Relaxed crystal structures

K2MgZnF6 (P4/mmm), relaxed in HSE06:
{"group": "P4/mmm", "cell": {"a": 5.717, "c": 4.042}, "sites": [["K", "2e", 0, 0.5, 0.5], ["Mg", "1a", 0, 0, 0], ["Zn", "1c", 0.5, 0.5, 0], ["F", "1b", 0, 0, 0.5], ["F", "1d", 0.5, 0.5, 0.5], ["F", "4j", 0.2467, 0.2467, 0]]}

PbMgF6 (R-3), relaxed in HSE06:
{"group": "R-3", "cell": {"a": 5.455, "c": 14.013}, "sites": [["Mg", "3a", 0, 0, 0], ["Pb", "3b", 0, 0, 0.5], ["F", "18f", 0.3271, 0.0705, -0.082]]}

CsLaMgF6 (F-43m), relaxed in HSE06:
{"group": "F-43m", "cell": {"a": 8.749}, "sites": [["Cs", "4c", 0.25, 0.25, 0.25], ["Mg", "4a", 0, 0, 0], ["La", "4b", 0.5, 0.5, 0.5], ["F", "24f", 0.2322, 0, 0]]}

CsYMgF6 (F-43m), relaxed in HSE06:
{"group": "F-43m", "cell": {"a": 8.488}, "sites": [["Cs", "4c", 0.25, 0.25, 0.25], ["Mg", "4a", 0, 0, 0], ["Y", "4b", 0.5, 0.5, 0.5], ["F", "24f", 0.2411, 0, 0]]}

MgBeF4 (I-4), relaxed in HSE06:
{"group": "I-4", "cell": {"a": 5.45, "c": 7.825}, "sites": [["Be", "2a", 0, 0, 0], ["Mg", "2c", 0, 0.5, 0.25], ["F", "8g", 0.0546, 0.2254, 0.1137]]}

MgBeScF7 (R3), relaxed in HSE06:
{"group": "R3", "cell": {"a": 5.501, "c": 20.928}, "sites": [["Sc", "3a", 0, 0, 0], ["Mg", "3a", 0, 0, 0.428], ["Be", "3a", 0, 0, 0.5903], ["F", "3a", 0, 0, 0.5166], ["F", "9b", 0.2318, 0.3212, 0.0582], ["F", "9b", -0.2178, -0.3588, -0.0527]]}

MgBe2F6 (C2), relaxed in HSE06:
{"group": "C2", "cell": {"a": 6.947, "b": 8.936, "c": 5.069, "beta": 97.15}, "sites": [["Mg", "2a", 0, 0.3213, 0], ["Be", "4c", 0.1109, 0.0108, 0.7706], ["F", "2a", 0, 0.9509, 0], ["F", "2b", 0, 0.9619, 0.5], ["F", "4c", 0.1169, 0.1829, 0.7905], ["F", "4c", 0.1844, 0.4426, 0.1947]]}

CsBiMgF6 (F-43m), relaxed in HSE06:
{"group": "F-43m", "cell": {"a": 8.643}, "sites": [["Cs", "4a", 0, 0, 0], ["Bi", "4c", 0.25, 0.25, 0.25], ["Mg", "4d", 0.75, 0.75, 0.75], ["F", "24g", 0.5141, 0.25, 0.25]]}

CsMgSbF6 (F-43m), relaxed in HSE06:
{"group": "F-43m", "cell": {"a": 8.55}, "sites": [["Cs", "4a", 0, 0, 0], ["Mg", "4c", 0.25, 0.25, 0.25], ["Sb", "4d", 0.75, 0.75, 0.75], ["F", "24g", 0.0105, 0.25, 0.25]]}
